Relaxed point defects in BaBi2O6 (P-31m)

Each is one defect in a periodic cell, named by the atoms that it adds and removes. Nearby atoms may have rearranged, and its site needn't be the most stable one. Unless it was free, the lattice is the bulk crystal's, which may come from another functional.

K in place of one Ba atom (Ba5Bi12KO36, charge +1), loosely relaxed in r2SCAN:
54
Lattice="8.4089 4.8549 0 0 9.7098 0 0 0 11.5613" pbc="T T T"
O 1.836 8.161 1.26
O 1.607 6.72 1.416
O 7.712 9.703 1.631
O 7.28 12.689 1.64
O 1.757 2.974 1.683
O 7.345 6.703 1.677
O 4.853 4.874 1.821
O 4.61 7.937 1.827
O 4.484 11.548 1.849
Bi 8.378 8.109 2.824
Bi 8.354 11.322 2.823
Bi 5.685 3.287 2.94
Bi 5.686 6.466 2.936
Bi 2.841 1.927 3.118
Bi 2.952 8.087 3.078
O 0.786 4.871 3.929
O 1.13 7.792 4.029
O 1.036 1.884 4.114
O 6.422 4.877 4.095
O 6.71 7.902 4.107
O 3.368 9.847 4.076
O 6.715 11.568 4.12
O 3.983 3.172 4.248
O 3.947 6.681 4.193
Ba 2.717 4.931 5.939
Ba 0.032 9.691 5.901
Ba 5.677 9.726 5.922
O 1.73 2.993 7.446
O 4.951 4.876 7.429
O 7.338 12.701 7.448
O 7.35 6.724 7.466
O 1.706 6.799 7.452
O 4.517 7.862 7.465
O 2.18 9.724 7.46
O 7.831 9.726 7.457
O 4.523 11.591 7.455
Bi 5.615 3.259 8.643
Bi 2.795 1.63 8.674
Bi 0.019 3.238 8.69
Bi 0.01 6.503 8.7
Bi 5.607 6.488 8.658
Bi 2.8 8.118 8.706
O 6.648 7.927 9.826
O 6.651 11.547 9.834
O 1.102 1.903 9.9
O 3.907 2.974 9.867
O 0.687 4.87 9.874
O 6.181 4.87 9.878
O 3.879 6.724 9.873
O 1.079 7.86 9.89
O 3.493 9.736 9.875
Ba 2.898 4.802 11.42
K 8.32 4.87 11.451
Ba 5.616 9.755 11.474

K in place of one Ba atom (Ba5Bi12KO36, atomic moments summing to 0.8 μB), loosely relaxed in r2SCAN:
54
Lattice="8.4089 4.8549 0 0 9.7098 0 0 0 11.5613" pbc="T T T"
O 1.873 8 1.262
O 1.533 6.619 1.435
O 1.704 3.159 1.738
O 4.902 4.932 1.711
O 7.386 6.73 1.728
O 4.531 11.617 1.676
O 7.294 12.746 1.676
O 7.635 9.734 1.753
O 4.658 8.03 1.852
Bi 2.78 1.751 2.945
Bi 5.602 3.304 2.875
Bi 5.675 6.487 2.904
Bi 8.375 8.149 2.926
Bi 8.31 11.372 2.896
Bi 2.971 8.163 3.114
O 1.107 7.863 4.034
O 3.865 3.104 4.075
O 0.63 4.943 4.103
O 6.314 4.874 4.092
O 3.874 6.608 4.09
O 6.639 11.643 4.136
O 1.033 1.96 4.178
O 6.664 7.874 4.16
O 3.457 9.796 4.267
Ba 0.006 0.025 5.828
Ba 2.75 4.831 5.848
Ba 5.739 9.759 5.887
O 4.979 4.872 7.405
O 4.528 11.589 7.432
O 7.365 12.678 7.413
O 1.749 2.996 7.484
O 1.761 6.729 7.456
O 7.379 6.72 7.484
O 4.554 7.878 7.464
O 2.144 9.711 7.482
O 7.855 9.703 7.473
Bi 5.641 12.958 8.614
Bi 0.036 3.229 8.722
Bi 0.037 6.491 8.681
Bi 5.623 6.479 8.651
Bi 2.822 8.1 8.686
Bi 2.819 11.321 8.676
O 3.935 2.974 9.847
O 6.24 4.855 9.837
O 6.663 7.896 9.845
O 6.674 11.545 9.807
O 1.14 1.9 9.924
O 0.668 4.872 9.907
O 3.887 6.689 9.852
O 1.097 7.859 9.867
O 3.537 9.714 9.856
Ba 2.886 4.767 11.458
K 8.333 4.862 11.493
Ba 5.676 9.768 11.502

K in place of one Ba atom (Ba11Bi24KO72, charge -1), relaxed in r2SCAN:
108
Lattice="11.2119 0 -5.7806 -5.606 9.7098 -5.7806 5.606 9.7098 5.7806" pbc="T T T"
Bi 5.601 6.479 -8.672
Bi 2.813 8.09 -8.672
O 9.448 3.057 -7.519
O 6.257 4.858 -7.463
O 3.873 6.707 -7.452
O 9.484 6.717 -7.466
O 1.079 7.85 -7.465
O 6.671 7.868 -7.473
O -2.079 9.71 -7.516
O 3.477 9.711 -7.472
O 9.078 9.709 -7.457
O 1.077 11.571 -7.465
O 6.671 11.554 -7.472
O 3.869 12.717 -7.458
O 9.48 12.702 -7.467
O 6.258 14.561 -7.465
O 9.452 16.369 -7.512
Ba 8.415 4.845 -5.785
Ba -0.01 9.709 -5.785
Ba 5.606 9.709 -5.793
Ba 8.415 14.573 -5.785
O 10.122 1.884 -4.099
O 7.331 3.005 -4.092
O 4.935 4.857 -4.086
O 10.547 4.862 -4.09
O 1.743 6.699 -4.085
O 7.342 6.701 -4.09
O -1.062 7.85 -4.093
O 4.54 7.86 -4.089
O 10.142 7.859 -4.089
O -3.427 9.707 -4.099
O 2.138 9.708 -4.092
O 7.74 9.707 -4.09
O -1.06 11.561 -4.089
O 4.541 11.553 -4.088
O 10.146 11.551 -4.085
O 1.737 12.712 -4.089
O 7.339 12.71 -4.095
O 4.936 14.561 -4.086
O 10.546 14.556 -4.089
O 7.337 16.408 -4.088
O 10.123 17.532 -4.098
Bi 8.416 1.619 -2.893
Bi 5.605 3.231 -2.892
Bi 11.207 3.229 -2.894
Bi -0.003 6.468 -2.893
Bi 5.607 6.472 -2.89
Bi 11.217 6.47 -2.891
Bi -2.804 8.097 -2.893
Bi 2.804 8.091 -2.891
Bi 8.41 8.09 -2.891
Bi -2.806 11.319 -2.894
Bi 2.803 11.327 -2.891
Bi 8.409 11.327 -2.892
Bi -0.004 12.948 -2.891
Bi 5.607 12.946 -2.892
Bi 11.216 12.949 -2.891
Bi 5.608 16.187 -2.89
O 1.089 1.885 -1.684
O 3.876 3.01 -1.695
O 0.667 4.861 -1.694
O 6.276 4.856 -1.696
O 3.874 6.708 -1.688
O 9.476 6.706 -1.693
O 1.067 7.866 -1.698
O 6.672 7.865 -1.695
O 12.273 7.856 -1.693
O 3.473 9.71 -1.693
O 9.074 9.709 -1.691
O 14.64 9.711 -1.684
O 1.071 11.558 -1.693
O 6.674 11.557 -1.694
O 12.275 11.568 -1.69
O 3.871 12.716 -1.693
O 9.47 12.719 -1.698
O 0.665 14.555 -1.692
O 6.278 14.56 -1.696
O 3.882 16.413 -1.689
O 1.091 17.533 -1.683
K 0 -0.001 -0.001
Ba 2.798 4.845 0.002
Ba 8.41 4.854 -0.001
Ba 0.001 9.708 -0.001
Ba 5.607 9.709 0.01
Ba 11.222 9.709 0.002
Ba 2.798 14.573 0.002
Ba 8.41 14.563 -0.001
O 1.761 3.049 1.73
O 4.955 4.857 1.683
O 1.733 6.715 1.684
O 7.344 6.7 1.676
O 10.135 7.847 1.683
O 4.542 7.864 1.69
O 2.134 9.709 1.674
O 7.736 9.707 1.69
O 13.291 9.708 1.734
O 4.542 11.55 1.689
O 10.135 11.568 1.682
O 1.73 12.7 1.682
O 7.34 12.71 1.67
O 4.956 14.56 1.68
O 1.765 16.361 1.736
Bi 5.612 6.479 2.892
Bi 2.807 8.099 2.892
Bi 8.403 8.089 2.892
Bi 2.806 11.32 2.891
Bi 8.401 11.328 2.89
Bi 5.612 12.938 2.889
